Relaxed structures: V3SiC

One point defect at a time was put into V3SiC: C vacancy; Si vacancy. The perfect cell has 40 atoms. Its lattice was held, and the atoms relaxed.

V3SiC (Pnma), relaxed in r2SCAN+D3(BJ)-ATM:
{"group": "Pnma", "cell": {"a": 6.754, "b": 3.006, "c": 11.113}, "sites": [["C", "4c", 0.1567, 0.75, 0.945], ["Si", "4c", 0.0834, 0.25, 0.6742], ["V", "4c", 0.0246, 0.75, 0.1059], ["V", "4c", 0.1608, 0.75, 0.5043], ["V", "4c", 0.2013, 0.25, 0.2905]]}

A neutral C vacancy in V3SiC (Pnma), 40-atom cell, relaxed in r2SCAN:
39
Lattice="0 -6.0289 0 6.7797 0 0 0 3.0145 11.1439" pbc="T T T"
V 4.487 -5.275 0.033
V 4.479 -2.261 0.047
C 1.065 -5.275 0.631
C 1.052 -2.261 0.629
V 6.606 -3.776 1.178
V 6.606 -0.746 1.178
Si 3.983 -3.777 1.946
Si 3.983 -0.745 1.946
V 2.086 -5.275 2.334
V 2.028 -2.261 2.368
V 5.419 -2.261 3.253
V 5.188 0.754 3.546
Si 0.523 -3.829 3.612
Si 0.523 -0.693 3.612
V 3.186 -3.709 4.358
V 3.186 -0.813 4.358
C 4.457 -2.261 4.968
V 1.089 -2.261 5.474
V 1.111 0.754 5.52
V 5.69 -3.738 5.636
V 5.69 -0.784 5.636
C 2.348 -3.776 6.164
C 2.348 -0.745 6.164
V 3.556 -2.261 6.742
V 3.668 0.754 6.663
Si 6.231 -2.261 7.512
Si 6.211 0.754 7.483
V 1.383 -3.774 7.874
V 1.383 -0.748 7.874
V 4.759 -0.756 8.808
V 4.759 2.263 8.808
Si 2.823 -2.261 9.196
Si 2.837 0.754 9.183
V 0.18 -2.261 9.97
V 0.171 0.754 9.967
C 5.726 -0.751 10.523
C 5.726 2.259 10.523
V 2.298 -0.747 11.1
V 2.298 2.254 11.1

A neutral C vacancy in V3SiC (Pnma), 40-atom cell, relaxed in PBEsol:
39
Lattice="0 -5.9838 0 6.7584 0 0 0 2.9919 11.1028" pbc="T T T"
V 4.481 -5.236 0.016
V 4.478 -2.244 0.036
C 1.069 -5.236 0.627
C 1.053 -2.244 0.627
V 6.592 -3.75 1.173
V 6.592 -0.738 1.173
Si 3.984 -3.753 1.933
Si 3.984 -0.735 1.933
V 2.087 -5.236 2.328
V 2.031 -2.244 2.352
V 5.399 -2.244 3.248
V 5.186 0.748 3.541
Si 0.528 -3.796 3.601
Si 0.528 -0.692 3.601
V 3.178 -3.682 4.342
V 3.178 -0.806 4.342
C 4.441 -2.244 4.954
V 1.095 -2.244 5.467
V 1.115 0.748 5.503
V 5.663 -3.711 5.602
V 5.663 -0.777 5.602
C 2.337 -3.748 6.139
C 2.337 -0.739 6.139
V 3.54 -2.244 6.717
V 3.634 0.748 6.652
Si 6.183 0.748 7.448
Si 6.204 -2.244 7.476
V 1.371 -3.745 7.843
V 1.371 -0.743 7.843
V 4.741 -0.75 8.777
V 4.741 2.246 8.777
Si 2.806 -2.244 9.168
Si 2.821 0.748 9.154
V 0.175 -2.244 9.934
V 0.168 0.748 9.931
C 5.706 -0.746 10.486
C 5.706 2.242 10.486
V 2.281 -0.741 11.071
V 2.281 2.237 11.071

A neutral C vacancy in V3SiC (Pnma), 40-atom cell, relaxed in r2SCAN+D3(BJ)-ATM:
39
Lattice="0 -6.0122 0 6.754 0 0 0 3.0061 11.1127" pbc="T T T"
V 4.469 -5.261 0.035
V 4.462 -2.255 0.047
C 1.061 -5.261 0.63
C 1.048 -2.255 0.628
V 6.58 -3.766 1.178
V 6.58 -0.744 1.178
Si 3.97 -3.766 1.94
Si 3.97 -0.743 1.94
V 2.08 -5.261 2.33
V 2.022 -2.255 2.363
V 5.401 -2.255 3.243
V 5.17 0.752 3.532
Si 0.522 -3.819 3.602
Si 0.522 -0.69 3.602
V 3.174 -3.699 4.343
V 3.174 -0.81 4.343
C 4.44 -2.255 4.954
V 1.084 -2.255 5.458
V 1.106 0.752 5.504
V 5.668 -3.729 5.621
V 5.668 -0.78 5.621
C 2.339 -3.766 6.147
C 2.339 -0.743 6.147
V 3.655 0.752 6.644
V 3.543 -2.255 6.726
Si 6.206 -2.255 7.491
Si 6.187 0.752 7.463
V 1.377 -3.763 7.854
V 1.377 -0.746 7.854
V 4.737 -0.754 8.781
V 4.737 2.257 8.781
Si 2.81 -2.255 9.171
Si 2.824 0.752 9.157
V 0.181 -2.255 9.939
V 0.172 0.752 9.936
C 5.704 -0.749 10.493
C 5.704 2.252 10.493
V 2.29 -0.745 11.068
V 2.29 2.248 11.068

A neutral Si vacancy in V3SiC (Pnma), 40-atom cell, relaxed in r2SCAN:
39
Lattice="0 -6.0289 0 6.7797 0 0 0 3.0145 11.1439" pbc="T T T"
V 4.486 -5.275 0.02
V 4.495 -2.261 0.032
C 1.069 -5.275 0.607
C 1.073 -2.261 0.614
V 6.614 -3.77 1.166
V 6.614 -0.751 1.166
Si 3.966 -3.78 1.937
Si 3.966 -0.742 1.937
V 2.024 -5.275 2.34
V 2.047 -2.261 2.334
V 5.403 -2.261 3.236
V 5.416 0.754 3.265
Si 0.564 -3.754 3.622
Si 0.564 -0.768 3.622
V 3.247 -3.772 4.412
V 3.247 -0.75 4.412
C 4.497 -2.261 4.99
C 4.495 0.754 5.05
V 1.073 -2.261 5.549
V 1.098 0.754 5.463
V 5.716 -3.785 5.639
V 5.716 -0.737 5.639
C 2.31 -3.768 6.18
C 2.31 -0.754 6.18
V 3.555 -2.261 6.751
V 3.49 0.754 6.786
Si 6.196 -2.261 7.528
V 1.324 -3.807 7.894
V 1.324 -0.715 7.894
V 4.726 -0.724 8.793
V 4.726 2.231 8.793
Si 2.804 -2.261 9.181
Si 2.791 0.754 9.207
V 0.166 -2.261 9.943
V 0.193 0.754 9.976
C 5.727 -0.748 10.508
C 5.727 2.255 10.508
V 2.312 -0.76 11.101
V 2.312 2.268 11.101

A neutral Si vacancy in V3SiC (Pnma), 40-atom cell, relaxed in PBEsol:
39
Lattice="0 -5.9838 0 6.7584 0 0 0 2.9919 11.1028" pbc="T T T"
V 4.481 -5.236 0.009
V 4.489 -2.244 0.022
C 1.069 -5.236 0.6
C 1.072 -2.244 0.606
V 6.599 -3.742 1.16
V 6.599 -0.746 1.16
Si 3.963 -3.751 1.927
Si 3.963 -0.737 1.927
V 2.021 -5.236 2.326
V 2.042 -2.244 2.317
V 5.394 -2.244 3.234
V 5.404 0.748 3.263
Si 0.571 -3.726 3.615
Si 0.571 -0.762 3.615
V 3.24 -3.743 4.398
V 3.24 -0.745 4.398
C 4.487 -2.244 4.976
C 4.476 0.748 5.025
V 1.075 -2.244 5.538
V 1.1 0.748 5.455
V 5.686 -3.759 5.624
V 5.686 -0.729 5.624
C 2.299 -3.74 6.156
C 2.299 -0.748 6.156
V 3.538 -2.244 6.723
V 3.481 0.748 6.754
Si 6.167 -2.244 7.495
V 1.298 -3.781 7.856
V 1.298 -0.707 7.856
V 4.723 -0.713 8.757
V 4.723 2.209 8.757
Si 2.791 -2.244 9.146
Si 2.777 0.748 9.171
V 0.163 -2.244 9.909
V 0.184 0.748 9.937
C 5.706 -0.744 10.473
C 5.706 2.24 10.473
V 2.297 -0.755 11.069
V 2.297 2.25 11.069

A neutral Si vacancy in V3SiC (Pnma), 40-atom cell, relaxed in r2SCAN+D3(BJ)-ATM:
39
Lattice="0 -6.0122 0 6.754 0 0 0 3.0061 11.1127" pbc="T T T"
V 4.467 -5.261 0.021
V 4.476 -2.255 0.034
C 1.064 -5.261 0.605
C 1.068 -2.255 0.611
V 6.588 -3.76 1.165
V 6.588 -0.75 1.165
Si 3.954 -3.769 1.932
Si 3.954 -0.741 1.932
V 2.021 -5.261 2.334
V 2.041 -2.255 2.328
V 5.388 -2.255 3.227
V 5.398 0.752 3.254
Si 0.565 -3.745 3.612
Si 0.565 -0.764 3.612
V 3.235 -3.761 4.397
V 3.235 -0.748 4.397
C 4.481 -2.255 4.977
C 4.478 0.752 5.035
V 1.067 -2.255 5.531
V 1.091 0.752 5.45
V 5.695 -3.776 5.628
V 5.695 -0.733 5.628
C 2.301 -3.758 6.163
C 2.301 -0.752 6.163
V 3.541 -2.255 6.735
V 3.48 0.752 6.769
Si 6.169 -2.255 7.507
V 1.312 -3.798 7.872
V 1.312 -0.711 7.872
V 4.708 -0.721 8.765
V 4.708 2.224 8.765
Si 2.791 -2.255 9.154
Si 2.778 0.752 9.181
V 0.166 -2.255 9.913
V 0.191 0.752 9.942
C 5.704 -0.746 10.478
C 5.704 2.249 10.478
V 2.304 -0.758 11.069
V 2.304 2.261 11.069
